Relaxed surfaces of Si2Al35P35 (P3m1)

Miller indices refer to the conventional cell with roughly a = 11.6 Å, c = 12.7 Å. A slab's termination, or an adsorbate's site, needn't be the most stable one. Unless it was free, the lattice is the bulk crystal's, which may come from another functional.

A (10-10) slab (70 Al, 70 P and 4 Si atoms), relaxed in r2SCAN with the first 72 atoms held:
144
Lattice="11.6008 0 0 0 12.7101 0 0 0 31.7934" pbc="T T F"
Al 1.939 3.182 11.432
Al 5.8 3.162 11.411
Al 9.662 3.182 11.432
P 1.936 5.565 11.43
P 5.8 5.556 11.419
P 9.665 5.565 11.43
Al 1.932 9.536 11.428
Al 5.8 9.508 11.441
Al 9.669 9.536 11.428
P 1.93 11.917 11.427
P 9.671 11.917 11.427
P 5.8 11.908 11.502
Al 1.939 0.023 13.648
Al 9.662 0.023 13.648
Si 5.8 0.008 13.661
Si 5.8 2.325 13.661
P 1.914 2.389 13.664
P 9.687 2.389 13.664
Al 5.8 6.315 13.661
Al 1.936 6.357 13.664
Al 9.665 6.357 13.664
P 1.932 8.743 13.661
P 5.8 8.705 13.661
P 9.669 8.743 13.661
P 3.93 11.908 14.741
P 7.67 11.908 14.741
Al 0 3.181 14.776
Al 3.851 3.162 14.787
Al 7.75 3.162 14.787
P 0 5.564 14.777
P 3.859 5.556 14.782
P 7.742 5.556 14.782
Al 0 9.536 14.781
Al 3.877 9.508 14.772
Al 7.724 9.508 14.772
P 0 11.917 14.779
Al 0 0.017 17.01
Al 3.882 0.023 17.012
Al 7.719 0.023 17.012
P 0 2.392 17.01
P 3.855 2.389 17.026
P 7.746 2.389 17.026
Al 0 6.353 17.01
Al 3.866 6.357 17.007
Al 7.735 6.357 17.007
P 0 8.736 17.01
P 3.867 8.743 17.012
P 7.734 8.743 17.012
Al 1.935 3.181 18.128
Al 5.8 3.182 18.12
Al 9.666 3.181 18.128
P 1.934 5.564 18.127
P 5.8 5.565 18.124
P 9.667 5.564 18.127
Al 1.93 9.536 18.125
Al 5.8 9.536 18.128
Al 9.67 9.536 18.125
P 1.932 11.917 18.126
P 5.8 11.917 18.131
P 9.668 11.917 18.126
P 1.941 2.389 20.341
P 9.66 2.389 20.341
Al 1.942 0.023 20.371
Al 5.8 0.024 20.359
Al 9.658 0.023 20.371
P 5.8 2.398 20.359
Al 1.93 6.357 20.36
Al 5.8 6.353 20.359
Al 9.671 6.357 20.36
P 1.935 8.743 20.358
P 5.8 8.737 20.359
P 9.666 8.743 20.358
P 1.925 2.509 6.762
P 5.8 2.518 6.773
P 9.675 2.509 6.762
P 1.934 8.883 6.801
P 5.8 8.878 6.799
P 9.667 8.883 6.801
Al 1.939 0.384 7.487
Al 5.8 0.389 7.479
Al 9.661 0.384 7.487
Al 1.933 6.739 7.47
Al 5.8 6.735 7.47
Al 9.668 6.739 7.47
Al 0 3.121 7.982
Al 3.855 3.122 7.967
Al 7.745 3.122 7.967
Al 0 9.487 8.003
Al 3.869 9.485 8.003
Al 7.731 9.485 8.003
P 0 5.564 8.07
P 3.865 5.564 8.068
P 7.736 5.564 8.068
P 0 11.924 8.082
P 3.878 11.923 8.114
P 7.722 11.923 8.114
Al 0 0.049 10.342
P 0 2.424 10.291
P 3.856 2.425 10.26
P 7.744 2.425 10.26
Al 0 6.381 10.342
Al 3.87 6.383 10.34
Al 7.73 6.383 10.34
P 0 8.764 10.299
P 3.866 8.767 10.299
P 7.735 8.767 10.299
Al 3.863 0.059 10.37
Al 7.738 0.059 10.37
Al 3.861 3.21 21.446
Al 7.74 3.21 21.446
Al 3.87 9.563 21.443
Al 7.73 9.563 21.443
Al 0 3.184 21.488
P 0 5.576 21.479
P 3.866 5.59 21.486
P 7.735 5.59 21.486
Al 0 9.531 21.451
P 0 11.93 21.525
P 3.873 11.942 21.486
P 7.728 11.942 21.486
P 3.889 2.396 23.711
P 7.712 2.396 23.711
P 0 8.678 23.697
P 3.879 8.729 23.709
P 7.721 8.729 23.709
Si 0 12.667 23.722
Si 0 2.291 23.801
Al 0 6.228 23.789
Al 3.864 6.283 23.788
Al 7.737 6.283 23.788
Al 3.875 12.694 23.762
Al 7.726 12.694 23.762
Al 5.8 3.558 24.314
Al 1.921 9.847 24.274
Al 9.68 9.847 24.274
Al 5.8 9.913 24.311
Al 1.951 3.514 24.396
Al 9.65 3.514 24.396
P 1.85 12.027 24.877
P 9.75 12.027 24.877
P 1.948 5.694 24.997
P 5.8 5.697 24.993
P 9.653 5.694 24.997
P 5.8 12.05 24.996

A (11-20) slab (70 Al, 70 P and 4 Si atoms), relaxed in r2SCAN:
144
Lattice="12.7101 0 0 0 20.0931 0 0 0 23.619" pbc="T T F"
P 2.389 13.578 6.749
P 2.384 0.099 6.81
P 8.744 0.094 6.826
P 5.565 4.36 6.826
P 2.397 6.742 6.758
P 8.733 6.795 6.815
P 5.548 11.099 6.802
P 8.753 13.49 6.81
P 5.562 17.773 6.825
P 11.922 17.775 6.827
P 11.907 4.421 6.878
P 11.904 11.022 6.999
Al 3.333 11.546 7.322
Al 3.379 4.784 7.404
Al 9.725 4.83 7.444
Al 6.559 6.34 7.418
Al 0.238 6.391 7.414
Al 6.569 13.05 7.403
Al 3.388 18.222 7.422
Al 9.749 18.215 7.424
Al 0.22 19.745 7.432
Al 6.569 19.743 7.424
Al 9.691 11.513 7.466
Al 0.284 13.039 7.454
Al 3.117 1.085 8.821
Al 9.477 1.092 8.828
Al 6.288 3.37 8.834
Al 12.663 3.376 8.846
Al 3.104 7.747 8.782
Al 9.447 7.797 8.821
Si 2.276 10.02 8.842
Al 6.237 10.078 8.808
Al 3.119 14.499 8.799
Al 9.483 14.488 8.816
Al 6.293 16.772 8.828
Al 12.667 16.766 8.821
P 5.517 1.118 8.913
P 11.876 1.125 8.932
P 2.345 3.334 8.926
P 8.689 3.338 8.92
P 5.507 7.809 8.897
P 11.865 7.883 8.923
P 8.644 10.029 8.917
Si 12.654 10.052 8.892
P 5.522 14.521 8.896
P 11.882 14.514 8.892
P 8.697 16.735 8.906
P 2.351 16.751 8.922
P 2.355 0.013 10.815
P 8.695 -0.001 10.811
P 5.521 4.458 10.825
P 11.873 4.451 10.834
P 2.348 6.68 10.8
P 8.699 6.698 10.813
P 11.862 11.117 10.784
Al 3.117 11.154 10.835
P 5.514 11.162 10.813
P 2.349 13.41 10.795
P 8.701 13.397 10.803
Al 12.683 13.4 10.843
P 11.876 17.848 10.81
P 5.522 17.854 10.823
Al 6.301 0.008 10.879
Al 3.13 4.45 10.889
Al 9.483 4.452 10.877
Al 6.303 6.705 10.858
Al 12.682 6.702 10.885
Al 9.452 11.141 10.863
Al 6.305 13.399 10.858
Al 9.486 17.848 10.87
Al 3.131 17.859 10.894
Al 12.688 20.08 10.873
Al 3.131 7.812 12.725
Al 9.486 7.801 12.749
Al 12.688 10.034 12.746
Al 6.301 10.054 12.74
Al 3.13 14.497 12.73
Al 9.483 14.498 12.742
Al 12.682 16.748 12.734
Al 3.117 1.108 12.784
P 5.514 1.115 12.806
Al 9.452 1.094 12.756
P 11.862 1.071 12.835
P 2.349 3.364 12.824
Al 6.305 3.353 12.761
P 8.701 3.351 12.816
Al 12.683 3.353 12.776
P 5.522 7.808 12.796
P 11.876 7.801 12.809
P 8.695 10.046 12.808
P 2.355 10.059 12.804
P 5.521 14.504 12.794
P 11.873 14.498 12.785
P 2.348 16.727 12.819
P 8.699 16.745 12.806
Al 6.303 16.751 12.761
Si 12.654 0.006 14.727
P 5.522 4.475 14.723
P 11.882 4.467 14.727
P 2.351 6.704 14.697
P 8.697 6.689 14.713
P 5.517 11.165 14.706
P 11.876 11.172 14.687
P 2.345 13.38 14.693
P 8.689 13.385 14.699
P 5.507 17.856 14.722
P 11.865 17.929 14.696
P 8.644 20.076 14.702
Al 6.237 0.032 14.811
Al 9.483 4.441 14.803
Al 3.119 4.452 14.82
Al 6.293 6.725 14.791
Al 12.667 6.72 14.798
Al 3.117 11.131 14.798
Al 9.477 11.139 14.791
Al 6.288 13.417 14.785
Al 12.663 13.422 14.773
Al 3.104 17.794 14.837
Al 9.447 17.843 14.798
Si 2.276 20.067 14.777
Al 9.691 1.467 16.153
Al 0.284 2.993 16.165
Al 6.569 3.004 16.216
Al 3.388 8.175 16.197
Al 9.749 8.169 16.195
Al 0.22 9.698 16.186
Al 6.569 9.696 16.195
Al 3.379 14.831 16.215
Al 9.725 14.877 16.175
Al 0.238 16.437 16.205
Al 6.559 16.386 16.201
Al 3.333 1.499 16.296
P 11.904 0.976 16.62
P 11.907 14.467 16.741
P 5.548 1.053 16.817
P 8.753 3.443 16.809
P 5.562 7.727 16.794
P 11.922 7.729 16.792
P 2.384 10.145 16.809
P 8.744 10.14 16.793
P 5.565 14.406 16.793
P 8.733 16.842 16.803
P 2.389 3.531 16.87
P 2.397 16.789 16.86

A (10-10) slab (70 Al, 70 P and 4 Si atoms), relaxed in r2SCAN with the first 72 atoms held:
144
Lattice="11.6008 0 0 0 12.7101 0 0 0 31.8029" pbc="T T F"
Al 0 3.181 11.441
P 0 5.564 11.442
P 3.859 5.556 11.448
P 7.742 5.556 11.448
Al 0 9.536 11.447
Al 3.877 9.508 11.437
Al 7.724 9.508 11.437
P 0 11.917 11.445
P 3.93 11.908 11.407
P 7.67 11.908 11.407
Al 3.851 3.162 11.452
Al 7.75 3.162 11.452
Al 0 0.017 13.676
Al 3.882 0.023 13.678
Al 7.719 0.023 13.678
P 0 2.392 13.676
P 3.855 2.389 13.691
P 7.746 2.389 13.691
Al 0 6.353 13.676
Al 3.866 6.357 13.672
Al 7.735 6.357 13.672
P 0 8.736 13.676
P 3.867 8.743 13.677
P 7.734 8.743 13.677
Al 1.935 3.181 14.793
Al 5.8 3.182 14.786
Al 9.666 3.181 14.793
P 1.934 5.564 14.793
P 5.8 5.565 14.79
P 9.667 5.564 14.793
Al 1.93 9.536 14.79
Al 5.8 9.536 14.794
Al 9.67 9.536 14.79
P 1.932 11.917 14.792
P 5.8 11.917 14.796
P 9.668 11.917 14.792
Al 1.942 0.023 17.037
Al 5.8 0.024 17.025
Al 9.658 0.023 17.037
P 1.941 2.389 17.007
P 5.8 2.398 17.025
P 9.66 2.389 17.007
Al 1.93 6.357 17.025
Al 5.8 6.353 17.025
Al 9.671 6.357 17.025
P 1.935 8.743 17.024
P 5.8 8.737 17.025
P 9.666 8.743 17.024
Al 0 3.162 18.123
Al 3.861 3.182 18.144
Al 7.739 3.182 18.144
P 0 5.556 18.131
P 3.865 5.565 18.142
P 7.736 5.565 18.142
Al 3.869 9.536 18.14
Al 7.732 9.536 18.14
P 3.871 11.917 18.139
P 7.73 11.917 18.139
Al 0 9.508 18.153
P 0 11.908 18.214
Si 0 0.008 20.374
Al 3.861 0.023 20.36
Al 7.74 0.023 20.36
Si 0 2.325 20.374
P 3.886 2.389 20.377
P 7.715 2.389 20.377
Al 0 6.315 20.374
Al 3.864 6.357 20.377
Al 7.736 6.357 20.377
P 0 8.705 20.374
P 3.868 8.743 20.373
P 7.732 8.743 20.373
P 3.845 2.504 6.713
P 7.756 2.504 6.713
P 0 2.529 6.797
P 0 8.877 6.819
P 3.871 8.89 6.818
P 7.73 8.89 6.818
Al 0 0.395 7.484
Al 3.862 0.417 7.528
Al 7.739 0.417 7.528
Al 0 6.731 7.488
Al 3.876 6.741 7.483
Al 7.725 6.741 7.483
Al 5.8 3.09 7.928
Al 1.947 3.122 7.989
Al 9.654 3.122 7.989
Al 1.934 9.488 8.017
Al 5.8 9.473 8.035
Al 9.666 9.488 8.017
P 5.8 5.548 8.065
P 1.941 5.566 8.085
P 9.659 5.566 8.085
P 1.934 11.927 8.093
P 9.667 11.927 8.093
P 5.8 11.927 8.229
Al 1.939 0.052 10.346
Al 9.662 0.052 10.346
P 1.917 2.42 10.302
Si 5.8 2.371 10.272
P 9.683 2.42 10.302
Al 5.8 6.338 10.349
P 5.8 8.728 10.314
P 1.932 8.77 10.313
P 9.669 8.77 10.313
Si 5.8 0.052 10.383
Al 1.937 6.384 10.357
Al 9.664 6.384 10.357
Al 1.955 3.188 21.485
Al 5.8 3.212 21.459
Al 9.646 3.188 21.485
P 1.943 5.581 21.51
P 5.8 5.592 21.503
P 9.658 5.581 21.51
Al 1.922 9.535 21.454
Al 9.679 9.535 21.454
Al 5.8 9.563 21.461
P 1.867 11.935 21.46
P 5.8 11.943 21.49
P 9.734 11.935 21.46
P 5.8 2.398 23.728
P 1.927 8.737 23.723
P 5.8 8.732 23.721
P 9.674 8.737 23.723
P 1.953 2.389 23.775
P 9.648 2.389 23.775
Al 1.934 6.294 23.8
Al 5.8 6.295 23.802
Al 9.666 6.294 23.8
Al 1.904 12.681 23.789
Al 5.8 12.679 23.776
Al 9.697 12.681 23.789
Al 0 3.553 24.314
Al 0 9.912 24.327
Al 3.865 9.899 24.307
Al 7.735 9.899 24.307
Al 3.872 3.558 24.364
Al 7.729 3.558 24.364
P 3.855 12.049 24.942
P 7.746 12.049 24.942
P 0 5.692 25
P 3.868 5.708 25.013
P 7.732 5.708 25.013
P 0 12.05 25.011
